Relaxed point defects in BiGaO4 (Cmmm)

Each is one defect in a periodic cell, named by the atoms that it adds and removes. Nearby atoms may have rearranged, and its site needn't be the most stable one. Unless it was free, the lattice is the bulk crystal's, which may come from another functional.

One Ga vacancy (Bi16Ga15O64, net moment 3.2 μB), relaxed in r2SCAN:
95
Lattice="-6.5535 -6.6858 6.4352 6.5535 -6.6858 6.4352 6.5535 6.6858 6.4352" pbc="T T T"
O 0.032 -1.358 1.609
O -1.212 -3.332 3.214
O 1.197 -3.335 3.225
O 2.044 0 3.402
O -3.277 -4.726 4.832
O 3.277 -4.708 4.807
Ga 0 -3.343 4.826
O 3.277 -1.959 4.821
O -0.011 -1.375 4.832
O 3.277 1.959 4.821
Ga 3.277 0 4.957
O -1.197 -3.351 6.428
O 1.212 -3.354 6.439
Bi 3.277 -3.353 6.43
O 5.341 -3.354 6.439
O 5.341 3.354 6.439
Bi -3.277 -3.355 6.467
O 2.057 0 6.484
O 4.497 0 6.484
O -0.032 -8.044 8.044
Ga 3.277 -6.686 8.044
O -0.032 -5.328 8.044
O 6.585 -5.328 8.044
O -3.277 -4.686 8.044
O 3.277 -4.729 8.044
Ga -0.011 -3.342 8.044
Ga 6.564 -3.342 8.044
O 3.277 -1.984 8.044
O -0.013 -1.374 8.044
O 6.567 -1.374 8.044
Ga 3.277 0 8.044
O 6.567 1.374 8.044
O 3.277 1.984 8.044
Ga 6.564 3.342 8.044
O 1.212 -10.017 9.649
Bi -3.277 -3.355 9.621
O 1.212 -3.354 9.649
O 5.341 -3.354 9.649
O 2.057 0 9.604
O 4.497 0 9.604
Bi 6.563 0 9.648
O -1.197 -10.021 9.66
Bi 3.277 -10.019 9.657
Bi 0.04 -6.686 9.661
O 2.085 -6.686 9.657
O 4.469 -6.686 9.657
Bi 6.514 -6.686 9.661
O -1.197 -3.351 9.66
Bi 3.277 -3.353 9.657
O 7.75 -3.351 9.66
O 8.62 0 9.66
O -2.044 -6.686 9.838
Ga 3.277 0 11.131
O 9.83 -1.978 11.242
Ga 9.83 0 11.237
Ga 0 -10.029 11.262
O 3.277 -8.664 11.281
O 0.011 -8.06 11.267
Ga 3.277 -6.686 11.286
O 0.011 -5.311 11.267
O 6.543 -5.311 11.267
O 3.277 -4.708 11.281
Ga 0 -3.343 11.262
Ga 6.554 -3.343 11.262
O 3.277 -1.959 11.267
O -0.011 -1.375 11.256
O 6.564 -1.375 11.256
O 6.564 1.375 11.256
O 2.044 0 12.685
O 4.51 0 12.685
O 1.197 -10.037 12.863
Bi 0.009 -6.686 12.875
O 2.067 -6.686 12.863
O 4.487 -6.686 12.863
Bi 6.544 -6.686 12.875
O 1.197 -3.335 12.863
Bi 3.277 -3.331 12.902
O 5.357 -3.335 12.863
O 7.766 -3.332 12.874
Bi 9.83 -3.333 12.866
Bi 6.593 0 12.862
O 8.638 0 12.866
O 11.022 0 12.866
Bi 13.067 0 12.862
O 3.277 -8.616 14.479
Ga 3.277 -6.686 14.479
O 6.54 -5.312 14.479
O 3.277 -4.756 14.479
Ga 6.543 -3.344 14.479
O 3.277 -1.999 14.479
O 9.83 -1.957 14.479
O 4.487 -6.686 16.095
Bi 6.544 -6.686 16.083
Bi 3.277 -3.331 16.057
O 6.543 -5.311 17.691

One interstitial O atom (Bi8Ga8O33, net moment 0.1 μB), relaxed in r2SCAN with the lattice free:
49
Lattice="-6.6053 -0.0395 6.4692 0.0006 -6.6498 -6.4282 -13.2102 -13.4572 13.0205" pbc="T T T"
O -2.119 -6.679 -3.142
Ga -3.267 -6.661 -1.556
Bi -6.485 -6.669 0.034
O -4.441 -6.669 0.034
O -5.408 -10.024 0.054
O -6.655 -5.316 1.62
O -3.322 -4.703 1.622
Ga -6.613 -10.03 1.678
O -6.433 -8.065 1.661
O -3.482 -1.998 1.681
O -5.445 -3.344 3.248
Bi -3.348 -3.344 3.248
O -8.725 -13.351 3.251
O -7.846 -10.033 3.29
Bi -6.66 -6.705 3.255
Ga -10.065 -13.378 4.805
O -10.087 -11.381 4.855
O -9.927 -8.677 4.917
O -6.58 -8.069 4.883
O -6.61 -5.34 4.873
Ga -6.62 -3.371 4.866
Bi -13.195 -13.397 6.544
O -11.124 -13.397 6.544
Bi -9.926 -10.079 6.518
O -8.652 -6.709 6.503
O -7.843 -3.368 6.501
O -12.013 -16.735 6.566
O -9.924 -11.461 8.148
O -9.907 -8.705 8.129
Ga -9.872 -6.718 8.093
Ga -13.225 -16.736 8.181
O -13.215 -14.767 8.174
O -13.186 -12.039 8.166
O -11.177 -6.713 9.68
O -14.458 -16.762 9.799
Bi -13.265 -13.404 9.793
O -11.998 -10.073 9.758
Bi -9.925 -10.072 9.759
O -16.512 -18.13 11.427
O -16.529 -15.374 11.412
O -13.26 -14.791 11.429
O -13.038 -12.042 11.386
Ga -13.219 -10.078 11.37
O -15.225 -12.95 12.471
Bi -16.531 -16.759 13.04
O -14.448 -10.09 12.975
O -15.225 -13.924 13.558
Ga -16.669 -13.458 14.753
O -17.782 -13.474 16.306

One interstitial H atom (Bi12Ga12HO48, charge +1), loosely relaxed in r2SCAN:
73
Lattice="0 0 9.6528 -6.5535 -6.6858 3.2176 9.8303 -3.3429 0" pbc="T T T"
O 6.491 -5.29 1.593
O 3.329 -4.729 1.626
Ga 0.011 -3.365 1.601
Ga 6.49 -3.328 1.629
O 3.203 -1.942 1.591
O 0.083 -1.392 1.598
O 4.534 -6.872 3.22
O -2.094 -6.734 3.216
Bi 0.006 -6.69 3.217
O 2.091 -6.658 3.218
Bi 6.609 -6.605 3.218
O -4.557 -6.445 3.218
H -4.664 -5.465 3.216
O 1.204 -3.381 3.214
O 7.761 -3.402 3.207
O -1.167 -3.288 3.214
Bi 3.269 -3.33 3.218
O 5.344 -3.302 3.228
O 3.209 -8.68 4.793
O 0.015 -8.061 4.828
Ga 3.287 -6.694 4.817
O -0.04 -5.309 4.82
O 6.514 -5.289 4.847
O -3.205 -4.717 4.8
O 3.327 -4.727 4.817
Ga 0.014 -3.34 4.832
Ga 6.573 -3.333 4.831
O 3.229 -1.958 4.829
O 0.051 -1.375 4.83
Ga -3.177 -6.683 4.883
Bi -6.541 -6.681 6.434
Bi 0.031 -6.679 6.439
O 2.095 -6.667 6.426
O 4.483 -6.748 6.422
O -4.46 -6.637 6.425
Bi -3.276 -3.363 6.435
O 1.198 -3.386 6.435
O 7.761 -3.374 6.448
O -1.201 -3.314 6.434
Bi 3.268 -3.342 6.433
O 5.34 -3.294 6.427
O -2.042 -6.724 6.461
O 3.253 -8.649 8.043
O 0.06 -8.07 8.037
Ga -3.276 -6.687 8.045
Ga 3.289 -6.69 8.041
O 6.499 -5.32 8.039
O -3.229 -4.733 8.046
O 3.311 -4.729 8.036
Ga -0.01 -3.362 8.04
Ga 6.491 -3.357 8.021
O -0.013 -5.312 8.051
O 3.2 -1.947 8.056
O 0.07 -1.393 8.052
O -2.041 -6.727 9.626
Bi 0.033 -6.703 9.649
O 5.309 -3.301 9.65
Bi -6.541 -6.679 9.654
O 2.097 -6.663 9.662
O 4.478 -6.743 9.665
O -4.461 -6.634 9.664
Bi -3.283 -3.36 9.653
O 1.192 -3.399 9.653
Bi 3.256 -3.359 9.653
O 7.636 -3.389 9.651
Bi 9.656 -3.416 9.653
O -1.207 -3.278 9.654
Ga -3.176 -6.686 11.201
O 3.219 -8.679 11.296
O 0.015 -8.071 11.267
Ga 3.287 -6.697 11.276
O -0.047 -5.319 11.259
O -3.203 -4.717 11.287

Zn in place of one Ga atom (Bi12Ga11O48Zn, charge -1), loosely relaxed in r2SCAN:
72
Lattice="0 0 9.6528 -6.5535 -6.6858 3.2176 9.8303 -3.3429 0" pbc="T T T"
O 6.546 -5.298 1.613
O 3.287 -4.74 1.609
Ga 0.004 -3.339 1.607
Ga 6.56 -3.337 1.61
O 3.28 -2.005 1.608
O 0.009 -1.38 1.607
O -4.5 -6.673 3.137
O -2.052 -6.701 3.135
Bi -0.013 -6.684 3.211
O 2.063 -6.685 3.219
O 4.47 -6.693 3.209
Bi 6.549 -6.688 3.22
O -1.201 -3.336 3.21
O 1.201 -3.35 3.221
Bi 3.281 -3.344 3.216
O 5.36 -3.337 3.223
O 7.767 -3.346 3.213
O 3.271 -8.649 4.826
O 0.006 -8.068 4.824
Zn -3.281 -6.687 4.825
Ga 3.27 -6.694 4.823
O -0.006 -5.306 4.824
O 6.543 -5.289 4.823
O -3.277 -4.684 4.823
O 3.285 -4.733 4.821
Ga -0.005 -3.349 4.825
Ga 6.56 -3.341 4.827
O 3.267 -1.977 4.837
O -0.028 -1.391 4.838
Bi -6.54 -6.689 6.441
Bi -0.015 -6.687 6.437
O 2.064 -6.675 6.431
O 4.468 -6.685 6.439
O 1.202 -3.356 6.432
Bi 3.277 -3.359 6.434
O 7.752 -3.365 6.436
Bi -3.282 -3.347 6.426
O -1.202 -3.349 6.439
O 5.35 -3.336 6.435
Bi -0.005 -0.004 6.434
O -4.501 -6.674 6.512
O -2.054 -6.698 6.512
Ga 3.271 -6.689 8.044
O 6.544 -5.302 8.035
O 3.286 -4.729 8.048
Ga 0.001 -3.344 8.042
Ga 6.559 -3.342 8.04
O 3.27 -1.976 8.03
O -0.023 -1.388 8.033
O 3.235 -8.643 8.055
O 0.043 -8.073 8.056
Ga -3.276 -6.686 8.053
O 0.024 -5.299 8.052
O -3.271 -4.709 8.054
O 2.079 -6.666 9.649
O 4.481 -6.694 9.65
O 1.202 -3.338 9.646
O 5.363 -3.346 9.645
O -4.482 -6.68 9.651
O -2.071 -6.693 9.651
Bi 0.006 -6.683 9.651
Bi 6.553 -6.673 9.653
O 7.766 -3.356 9.654
O -1.202 -3.33 9.652
Bi 3.282 -3.343 9.653
O 3.233 -8.642 11.246
O 0.042 -8.073 11.248
Ga -3.276 -6.686 11.249
O 0.029 -5.297 11.248
O -3.266 -4.71 11.249
Ga 3.271 -6.688 11.258
Bi -6.54 -6.685 12.864

Zn in place of one Ga atom (Bi12Ga11O48Zn, charge +1), loosely relaxed in r2SCAN:
72
Lattice="0 0 9.6528 -6.5535 -6.6858 3.2176 9.8303 -3.3429 0" pbc="T T T"
O 6.547 -5.311 1.585
O 3.322 -4.654 1.579
Ga 6.565 -3.352 1.576
Ga -0.02 -3.343 1.618
O 0.047 -1.37 1.622
O -4.518 -6.589 3.142
O -2.07 -7.109 3.156
Bi 0.12 -6.754 3.238
O 4.496 -6.685 3.201
O 2.153 -6.618 3.216
Bi 6.565 -6.637 3.222
O 7.69 -3.393 3.219
O -1.177 -3.277 3.226
O 1.231 -3.335 3.194
O 5.312 -3.243 3.161
Bi 3.282 -3.474 3.302
Bi 9.761 -3.362 3.251
O -2.591 -8.028 4.157
O 3.29 -8.674 4.846
O -0.086 -5.332 4.787
O 6.478 -5.256 4.829
O -3.196 -4.628 4.827
O 3.256 -2.016 4.831
O 0.133 -8.081 4.855
Ga 3.301 -6.744 4.862
O 3.323 -4.79 4.862
Ga -0.048 -3.354 4.857
Ga 6.538 -3.314 4.857
O -0.061 -1.402 4.856
Zn -3.591 -6.507 4.973
O 2.045 -6.644 6.443
Bi 6.542 -6.642 6.449
O 1.183 -3.421 6.419
Bi 3.253 -3.376 6.446
O 7.726 -3.392 6.445
Bi 9.789 -3.346 6.435
O -2.089 -6.708 6.526
Bi -0.042 -6.668 6.462
O 4.465 -6.729 6.469
O -1.213 -3.344 6.457
O 5.323 -3.319 6.452
O -4.571 -6.756 6.594
O -3.259 -4.721 8.039
Ga 6.564 -3.367 8.03
O 3.13 -1.959 7.971
O 0.018 -1.392 8.035
O 3.151 -8.646 8.059
O 0.036 -8.061 8.073
Ga -3.268 -6.702 8.071
Ga 3.239 -6.688 8.065
O 0.005 -5.288 8.089
O 6.558 -5.316 8.076
O 3.302 -4.72 8.064
Ga -0.003 -3.339 8.051
O -4.525 -6.633 9.614
O 5.388 -3.391 9.617
Bi 3.315 -3.292 9.6
Bi -0.003 -0.011 9.645
O -2.102 -6.735 9.686
Bi -0.02 -6.682 9.676
O 4.483 -6.718 9.666
O 2.065 -6.609 9.688
Bi -3.262 -3.392 9.659
O 7.766 -3.353 9.654
O -1.175 -3.326 9.668
O 1.244 -3.31 9.72
Ga -3.423 -6.69 11.19
Ga 3.31 -6.709 11.244
O 3.207 -8.655 11.252
O 0.09 -8.087 11.258
O -0.123 -5.338 11.331
O -3.172 -4.742 11.303

Zn in place of one Ga atom (Bi12Ga11O48Zn, charge +3), loosely relaxed in r2SCAN:
72
Lattice="0 0 9.6528 -6.5535 -6.6858 3.2176 9.8303 -3.3429 0" pbc="T T T"
O 6.604 -5.3 1.591
O 3.215 -4.746 1.619
Ga 6.449 -3.351 1.607
Ga 0.004 -3.34 1.61
O 3.281 -1.992 1.591
O 0.086 -1.351 1.575
O -2.53 -6.639 3.115
O 2.198 -6.828 3.223
Bi 0.197 -6.679 3.24
O -3.979 -6.65 3.154
O 4.545 -6.619 3.214
O 5.341 -3.357 3.218
Bi -3.232 -3.329 3.214
O -1.18 -3.308 3.198
O 1.184 -3.341 3.221
Bi 3.261 -3.342 3.207
O 7.738 -3.266 3.155
Bi 9.799 -3.332 3.24
O 3.485 -8.678 4.791
O -0.188 -8.035 4.786
Ga 3.38 -6.686 4.833
O -0.078 -5.323 4.798
O 6.61 -5.262 4.821
O 3.222 -4.75 4.801
O -3.257 -4.677 4.837
Ga -0.003 -3.324 4.829
Ga 6.539 -3.332 4.824
O 3.298 -1.997 4.831
O -0.116 -1.375 4.847
Zn -3.283 -6.679 5.124
O 2.091 -6.768 6.383
O 4.49 -6.653 6.446
Bi 6.573 -6.649 6.431
Bi 3.253 -3.391 6.417
O 5.33 -3.371 6.429
O 1.183 -3.339 6.427
Bi 9.788 -3.338 6.439
Bi 0.026 -6.69 6.45
O -1.182 -3.349 6.456
O 7.726 -3.249 6.505
O -4.548 -6.762 6.587
O -2.014 -6.672 6.58
Ga -3.279 -6.687 8.032
Ga 3.285 -6.702 8.05
O 6.609 -5.281 8.045
O 3.219 -4.756 8.04
O -3.3 -4.695 8.029
Ga 6.444 -3.343 8.04
O 3.261 -1.978 8.002
O 3.25 -8.64 8.064
O 0.032 -8.08 8.055
O 0.101 -5.315 8.06
Ga -0.001 -3.362 8.051
O 0.084 -1.352 8.095
O -4.524 -6.718 9.549
O -2.028 -6.656 9.543
Bi 0.044 -6.699 9.649
O 4.491 -6.67 9.65
Bi 3.231 -3.366 9.649
O 5.287 -3.424 9.643
Bi -3.264 -3.336 9.635
O 2.101 -6.769 9.723
O 1.178 -3.378 9.663
O -1.191 -3.344 9.657
Bi 9.629 -3.338 9.668
O 7.629 -3.214 9.653
Ga -3.272 -6.716 10.928
O -3.275 -4.74 11.223
O 3.48 -8.682 11.315
O -0.209 -8.027 11.318
Ga 3.377 -6.673 11.265
O -0.093 -5.339 11.305

Zn in place of one Ga atom (Bi12Ga11O48Zn, atomic moments summing to 0.9 μB), loosely relaxed in r2SCAN:
72
Lattice="0 0 9.6528 -6.5535 -6.6858 3.2176 9.8303 -3.3429 0" pbc="T T T"
O 6.574 -5.303 1.612
O 3.258 -4.743 1.611
Ga 0.002 -3.339 1.608
Ga 6.553 -3.342 1.607
O 3.301 -2.006 1.597
O -0.016 -1.381 1.609
O -4.493 -6.683 3.151
Bi 0.002 -6.69 3.217
O 2.071 -6.714 3.222
O 4.473 -6.668 3.213
O -2.063 -6.636 3.157
O -1.2 -3.362 3.212
O 5.357 -3.363 3.218
Bi -3.278 -3.345 3.223
O 1.2 -3.325 3.22
Bi 3.278 -3.341 3.213
O 7.76 -3.317 3.21
O 3.308 -8.65 4.823
O -0.031 -8.067 4.826
Zn -3.275 -6.686 4.825
Ga 3.278 -6.69 4.824
O 0.014 -5.306 4.823
O 6.572 -5.286 4.821
O -3.301 -4.682 4.836
O 3.256 -4.728 4.82
Ga -0.002 -3.348 4.824
Ga 6.556 -3.341 4.823
O 3.303 -1.969 4.832
O -0.044 -1.385 4.826
Bi 3.275 -10.026 6.432
Bi 0.003 -6.682 6.433
O 2.073 -6.704 6.43
O 4.471 -6.664 6.44
Bi 6.549 -6.674 6.43
O -1.199 -3.362 6.437
Bi 3.277 -3.352 6.434
O 5.35 -3.36 6.434
O 1.203 -3.327 6.431
O 7.75 -3.329 6.433
Bi 9.823 -3.346 6.433
O -4.49 -6.737 6.494
O -2.06 -6.691 6.499
O 3.276 -8.647 8.048
O 0.002 -8.069 8.047
Ga 3.277 -6.691 8.043
O 0.043 -5.302 8.048
O 6.573 -5.299 8.041
O -3.294 -4.714 8.045
O 3.258 -4.732 8.043
Ga 0 -3.344 8.042
Ga 6.553 -3.34 8.041
O 3.295 -1.973 8.038
O -0.042 -1.386 8.036
Ga -3.274 -6.683 8.06
O -4.484 -6.708 9.649
O 5.359 -3.368 9.645
O 1.199 -3.325 9.649
O -2.069 -6.664 9.654
Bi 0.007 -6.684 9.652
O 2.081 -6.702 9.651
O 4.481 -6.671 9.65
Bi 6.553 -6.679 9.652
O -1.203 -3.361 9.653
Bi 3.28 -3.356 9.652
O 7.758 -3.327 9.655
Bi -0.002 -0.006 9.651
Ga -3.28 -6.689 11.243
O 3.275 -8.647 11.255
O 0 -8.069 11.254
Ga 3.275 -6.689 11.261
O 0.044 -5.303 11.258
O -3.302 -4.717 11.254

Zn in place of one Ga atom (Bi12Ga11O48Zn, charge +2, atomic moments summing to 0.9 μB), loosely relaxed in r2SCAN:
72
Lattice="0 0 9.6528 -6.5535 -6.6858 3.2176 9.8303 -3.3429 0" pbc="T T T"
O 6.589 -5.299 1.587
O 3.233 -4.743 1.622
Ga 6.436 -3.351 1.612
Ga 0.003 -3.338 1.61
O 3.268 -1.979 1.599
O 0.107 -1.349 1.572
O -2.557 -6.68 3.104
O 2.209 -6.819 3.22
O -3.942 -6.689 3.169
Bi 0.215 -6.679 3.233
O 4.552 -6.632 3.213
O 1.185 -3.356 3.221
Bi -3.231 -3.32 3.212
O -1.178 -3.291 3.195
Bi 3.264 -3.335 3.206
O 5.342 -3.341 3.223
O 7.737 -3.277 3.152
O 3.482 -8.681 4.783
O -0.192 -8.032 4.782
Ga 3.393 -6.683 4.833
O -0.089 -5.323 4.793
O 6.597 -5.265 4.825
O -3.248 -4.686 4.824
O 3.238 -4.744 4.802
Ga -0.003 -3.319 4.831
Ga 6.535 -3.333 4.829
O 3.288 -1.992 4.831
O -0.124 -1.371 4.849
Zn -3.289 -6.677 5.166
O 2.093 -6.758 6.377
O 4.492 -6.675 6.445
Bi 6.573 -6.662 6.425
Bi 3.251 -3.38 6.421
O 5.325 -3.354 6.431
O 1.181 -3.345 6.428
Bi 9.779 -3.332 6.444
Bi 3.24 -10.011 6.456
Bi 0.031 -6.7 6.453
O -1.182 -3.352 6.456
O 7.722 -3.26 6.516
O -4.562 -6.727 6.595
O -2.001 -6.665 6.582
Ga -3.277 -6.688 8.02
Ga 3.291 -6.698 8.049
O 6.592 -5.292 8.045
O -3.292 -4.699 8.031
O 3.23 -4.748 8.042
Ga -0.004 -3.371 8.05
Ga 6.43 -3.352 8.038
O 3.249 -1.962 8.003
O 3.215 -8.637 8.066
O 0.058 -8.083 8.061
O 0.112 -5.321 8.066
O 0.102 -1.357 8.097
O -4.536 -6.702 9.534
O -2.015 -6.667 9.524
O 4.494 -6.683 9.645
O 5.278 -3.403 9.644
Bi -3.266 -3.346 9.64
O 2.106 -6.753 9.728
Bi 0.053 -6.71 9.658
O 1.176 -3.387 9.665
Bi 3.23 -3.362 9.655
O -1.19 -3.324 9.656
Bi 9.612 -3.341 9.663
O 7.617 -3.226 9.654
Ga -3.269 -6.7 10.886
O -3.266 -4.745 11.229
O 3.487 -8.686 11.318
O -0.216 -8.028 11.323
Ga 3.396 -6.673 11.26
O -0.115 -5.335 11.307

One O vacancy (Bi12Ga12O47, charge +2), loosely relaxed in r2SCAN:
71
Lattice="0 0 9.6528 -6.5535 -6.6858 3.2176 9.8303 -3.3429 0" pbc="T T T"
O 6.534 -5.314 1.609
O 3.264 -4.705 1.62
Ga -0.004 -3.358 1.602
Ga 6.44 -3.353 1.638
O 3.188 -1.912 1.588
O 0.162 -1.354 1.551
O -2.251 -6.704 3.212
Bi -0.047 -6.688 3.215
O 2.048 -6.741 3.212
O 4.488 -6.639 3.217
O 1.178 -3.365 3.204
Bi -3.263 -3.348 3.212
O -1.198 -3.301 3.198
Bi 3.251 -3.321 3.212
O 5.338 -3.32 3.236
O 7.786 -3.343 3.167
O 3.42 -8.677 4.748
O -0.083 -8.059 4.819
Ga 3.302 -6.661 4.791
O -0.093 -5.317 4.818
O 6.574 -5.309 4.82
O -3.295 -4.761 4.813
O 3.243 -4.706 4.818
Ga 6.591 -3.35 4.821
Ga -0.003 -3.333 4.82
O 3.228 -1.957 4.825
O 0.037 -1.365 4.819
Ga -3.069 -6.687 4.99
Bi -6.513 -6.676 6.427
O -4.432 -6.659 6.433
Bi 0.078 -6.695 6.437
O 2.131 -6.734 6.398
O 4.491 -6.699 6.413
O 1.179 -3.36 6.433
Bi -3.27 -3.341 6.434
O -1.199 -3.305 6.442
Bi 3.252 -3.335 6.431
O 5.338 -3.319 6.409
O -1.994 -6.714 6.517
O 7.783 -3.342 6.48
O 3.315 -8.647 8.042
O 0.102 -8.084 8.038
Ga -3.27 -6.681 8.041
Ga 3.328 -6.684 8.037
O 0.045 -5.325 8.045
O 6.505 -5.311 8.045
O -3.238 -4.721 8.044
O 3.276 -4.722 8.033
Ga -0.009 -3.368 8.044
Ga 6.438 -3.36 8.015
O 3.189 -1.923 8.053
O 0.149 -1.36 8.1
O -4.436 -6.663 9.647
O -1.995 -6.718 9.562
Bi 0.078 -6.712 9.646
Bi -6.516 -6.686 9.652
O 2.13 -6.722 9.683
O 4.479 -6.703 9.668
Bi -3.283 -3.352 9.658
O 1.175 -3.422 9.657
Bi 9.559 -3.354 9.653
O -1.21 -3.272 9.653
Bi 3.228 -3.345 9.652
O 5.274 -3.325 9.655
O 7.578 -3.345 9.653
Ga -3.071 -6.695 11.086
O 3.414 -8.685 11.331
O -0.082 -8.067 11.269
Ga 3.299 -6.668 11.293
O -0.11 -5.331 11.258
O -3.314 -4.774 11.275

One O vacancy (Bi12Ga12O47), loosely relaxed in r2SCAN:
71
Lattice="0 0 9.6528 -6.5535 -6.6858 3.2176 9.8303 -3.3429 0" pbc="T T T"
O 6.564 -5.32 1.617
O 3.252 -4.721 1.612
Ga 6.552 -3.354 1.608
Ga -0.001 -3.345 1.625
O 3.184 -1.914 1.596
O 0.013 -1.416 1.685
O -2.264 -6.702 3.217
Bi -0.043 -6.694 3.213
O 2.042 -6.71 3.216
O 4.469 -6.676 3.218
Bi -3.281 -3.362 3.216
O -1.219 -3.383 3.226
O 1.189 -3.388 3.23
Bi 3.258 -3.343 3.216
O 5.335 -3.339 3.208
O 7.741 -3.32 3.212
O -0.086 -8.062 4.827
Ga 3.282 -6.683 4.822
O -0.079 -5.33 4.817
O 6.558 -5.316 4.819
O -3.344 -4.775 4.82
O 3.261 -4.73 4.822
Ga -0.005 -3.345 4.822
Ga 6.556 -3.348 4.825
O 3.267 -1.961 4.824
O 0.003 -1.384 4.823
O 3.302 -8.616 4.883
Ga -3.096 -6.688 5
Bi -6.548 -6.68 6.444
O -4.444 -6.692 6.443
Bi 0.067 -6.684 6.447
O 2.113 -6.698 6.439
Bi 6.553 -6.684 6.438
O 4.493 -6.631 6.443
O -1.217 -3.396 6.412
O 1.191 -3.379 6.412
Bi 3.26 -3.343 6.428
O 5.336 -3.334 6.442
O 7.742 -3.313 6.438
Bi 0.006 -0.002 6.424
O -2.006 -6.683 6.514
O 3.315 -8.637 8.046
O 0.036 -8.072 8.045
Ga -3.29 -6.683 8.042
Ga 3.331 -6.677 8.049
O 0.046 -5.299 8.045
O 6.577 -5.304 8.044
O -3.288 -4.723 8.045
O 3.257 -4.71 8.046
Ga 6.555 -3.355 8.045
Ga -0.006 -3.349 8.025
O 0.011 -1.423 7.967
O 3.184 -1.92 8.056
O -4.444 -6.694 9.641
O -2.006 -6.679 9.572
Bi 0.066 -6.684 9.644
O 2.113 -6.69 9.656
O 4.496 -6.633 9.654
O -1.201 -3.356 9.658
Bi -3.268 -3.342 9.652
O 1.189 -3.341 9.661
Bi 3.261 -3.342 9.66
O 5.327 -3.336 9.655
O 7.736 -3.318 9.655
Bi -0.015 -0.018 9.653
Ga -3.097 -6.694 11.086
O 3.315 -8.62 11.202
O -0.088 -8.062 11.259
Ga 3.284 -6.686 11.272
O -0.078 -5.319 11.265
O -3.338 -4.779 11.268

One O vacancy (Bi12Ga12O47, charge +1, atomic moments summing to 0.9 μB), loosely relaxed in r2SCAN:
71
Lattice="0 0 9.6528 -6.5535 -6.6858 3.2176 9.8303 -3.3429 0" pbc="T T T"
O 6.557 -5.316 1.614
O 3.245 -4.713 1.621
Ga -0.004 -3.354 1.613
Ga 6.471 -3.354 1.633
O 3.191 -1.915 1.593
O 0.095 -1.382 1.612
O -2.262 -6.701 3.215
Bi -0.049 -6.694 3.215
O 2.044 -6.747 3.216
O 4.48 -6.642 3.219
Bi -3.27 -3.353 3.217
O 1.181 -3.366 3.217
O -1.206 -3.342 3.209
Bi 3.25 -3.331 3.218
O 5.333 -3.339 3.228
O 7.765 -3.324 3.187
O 3.386 -8.649 4.811
O -0.102 -8.061 4.826
Ga 3.295 -6.67 4.803
O -0.077 -5.322 4.817
O 6.579 -5.309 4.821
O -3.319 -4.767 4.818
O 3.238 -4.718 4.822
Ga -0.004 -3.339 4.822
Ga 6.575 -3.349 4.825
O 3.258 -1.959 4.827
O 0.012 -1.375 4.824
Ga -3.083 -6.689 4.998
Bi -6.528 -6.679 6.438
O -4.435 -6.682 6.442
Bi 0.072 -6.692 6.442
O 2.123 -6.735 6.413
O 4.491 -6.657 6.427
O -1.206 -3.35 6.433
O 1.182 -3.361 6.424
Bi -3.273 -3.338 6.436
Bi 3.252 -3.339 6.431
O 5.334 -3.337 6.425
O -1.998 -6.688 6.517
O 7.763 -3.32 6.466
O 3.324 -8.64 8.046
O 0.062 -8.081 8.041
Ga -3.277 -6.681 8.043
Ga 3.329 -6.68 8.043
O 0.058 -5.316 8.046
O 6.548 -5.306 8.047
O -3.27 -4.72 8.045
O 3.257 -4.72 8.038
Ga -0.009 -3.363 8.037
Ga 6.471 -3.36 8.027
O 0.087 -1.39 8.04
O 3.191 -1.922 8.056
O -4.437 -6.683 9.643
O -1.999 -6.688 9.568
Bi 0.072 -6.704 9.646
Bi -6.53 -6.686 9.65
O 2.122 -6.723 9.675
O 4.485 -6.662 9.663
O 1.176 -3.383 9.66
Bi -3.278 -3.346 9.656
O -1.207 -3.315 9.655
Bi 3.234 -3.347 9.655
O 5.284 -3.345 9.658
O 7.619 -3.314 9.658
Bi 9.629 -3.35 9.652
Ga -3.085 -6.695 11.085
O 3.387 -8.653 11.274
O -0.102 -8.066 11.265
Ga 3.292 -6.674 11.287
O -0.084 -5.326 11.263
O -3.326 -4.775 11.273

One O vacancy (Bi12Ga12O47, charge +2), loosely relaxed in HSE06:
71
Lattice="0 0 9.6528 -6.5535 -6.6858 3.2176 9.8303 -3.3429 0" pbc="T T T"
O 0.133 -1.332 1.535
O 6.527 -5.331 1.608
O 3.268 -4.686 1.621
Ga -0.008 -3.36 1.604
Ga 6.429 -3.357 1.642
O 3.197 -1.922 1.598
O -2.224 -6.702 3.215
Bi -0.033 -6.688 3.215
O 2.045 -6.731 3.214
O 4.502 -6.661 3.217
O 1.185 -3.355 3.204
Bi -3.264 -3.345 3.213
O -1.209 -3.302 3.201
Bi 3.249 -3.319 3.214
O 5.326 -3.317 3.235
O 7.797 -3.346 3.168
O 3.397 -8.698 4.742
O -0.073 -8.046 4.814
Ga 3.304 -6.659 4.792
O -0.079 -5.333 4.818
O 6.568 -5.32 4.82
O -3.284 -4.749 4.809
O 3.254 -4.694 4.816
Ga -0.002 -3.332 4.82
Ga 6.586 -3.35 4.82
O 3.236 -1.971 4.826
O 0.042 -1.352 4.82
Ga -3.049 -6.685 4.999
Bi -6.512 -6.673 6.425
O -4.441 -6.659 6.43
Bi 0.084 -6.698 6.438
O 2.122 -6.722 6.4
O 4.503 -6.708 6.412
O 1.187 -3.358 6.434
Bi -3.271 -3.344 6.431
O -1.21 -3.308 6.442
Bi 3.249 -3.338 6.43
O 5.324 -3.318 6.409
O -1.977 -6.715 6.519
O 7.796 -3.348 6.475
O 3.309 -8.663 8.042
O 0.098 -8.073 8.038
Ga -3.27 -6.681 8.041
Ga 3.335 -6.684 8.038
O 0.048 -5.339 8.043
O 6.505 -5.325 8.043
O -3.241 -4.709 8.042
O 3.276 -4.704 8.034
Ga -0.011 -3.372 8.045
Ga 6.426 -3.364 8.008
O 3.197 -1.933 8.045
O 0.126 -1.34 8.114
O -1.979 -6.719 9.562
Bi 0.083 -6.712 9.642
Bi -6.513 -6.682 9.656
O -4.442 -6.664 9.654
O 2.12 -6.711 9.683
O 4.49 -6.71 9.668
Bi -3.289 -3.357 9.655
O 1.181 -3.41 9.657
O 7.563 -3.351 9.651
Bi 9.525 -3.358 9.65
O -1.223 -3.285 9.655
Bi 3.225 -3.336 9.651
O 5.257 -3.319 9.654
Ga -3.049 -6.693 11.084
O 3.392 -8.702 11.337
O -0.073 -8.055 11.27
Ga 3.301 -6.661 11.293
O -0.093 -5.347 11.259
O -3.298 -4.76 11.276
